Relaxed point defects in TaCu3Te4 (P-43m)

Each is one defect in a periodic cell, named by the atoms that it adds and removes. Nearby atoms may have rearranged, and its site needn't be the most stable one. Unless it was free, the lattice is the bulk crystal's, which may come from another functional.

One Cu vacancy (Cu23Ta8Te32), relaxed in r2SCAN+rVV10:
63
Lattice="11.8024 0 0 0 11.8024 0 11.8024 11.8024 11.8024" pbc="T T T"
Ta 5.911 0 0
Cu 8.852 0 0
Ta 11.792 0 0
Cu 11.798 2.937 0.021
Cu 2.951 5.901 0
Ta 5.908 5.901 0
Cu 8.852 5.901 0
Ta 11.795 5.901 0
Cu 5.906 8.865 0.021
Te 1.541 1.489 1.489
Te 7.439 1.538 1.538
Te 4.378 4.366 1.521
Te 10.271 4.377 1.537
Te 1.523 7.437 1.521
Te 7.432 7.426 1.537
Te 4.36 10.313 1.489
Te 10.265 10.265 1.538
Cu 5.906 11.782 2.937
Cu 11.798 11.823 2.937
Cu 5.897 5.899 2.95
Cu 11.807 5.903 2.95
Te 7.427 4.373 4.373
Te 13.334 4.368 4.368
Te 4.369 7.434 4.368
Te 10.277 7.43 4.373
Te 7.432 10.266 4.377
Te 13.325 10.281 4.366
Te 4.378 13.324 4.366
Te 10.271 13.339 4.377
Cu 8.852 5.901 5.901
Ta 11.81 5.901 5.901
Cu 14.753 5.901 5.901
Ta 17.696 5.901 5.901
Cu 11.807 8.852 5.899
Cu 17.699 8.852 5.903
Ta 5.908 11.802 5.901
Cu 8.852 11.802 5.901
Ta 11.795 11.802 5.901
Cu 14.753 11.802 5.901
Cu 11.807 14.753 5.903
Cu 17.699 14.753 5.899
Te 13.334 7.434 7.434
Te 19.229 7.43 7.43
Te 10.271 10.266 7.426
Te 16.181 10.281 7.437
Te 7.432 13.339 7.426
Te 13.325 13.324 7.437
Te 10.277 16.175 7.43
Te 16.172 16.171 7.434
Cu 11.798 11.782 8.865
Cu 17.708 11.823 8.865
Cu 11.807 17.702 8.852
Cu 17.699 17.705 8.852
Te 13.343 10.313 10.313
Te 19.241 10.265 10.265
Te 10.265 13.34 10.265
Te 16.163 13.292 10.313
Te 13.325 16.168 10.281
Te 19.235 16.179 10.266
Te 10.271 19.228 10.266
Te 16.181 19.239 10.281
Cu 17.708 14.74 11.782
Cu 11.798 20.667 11.782
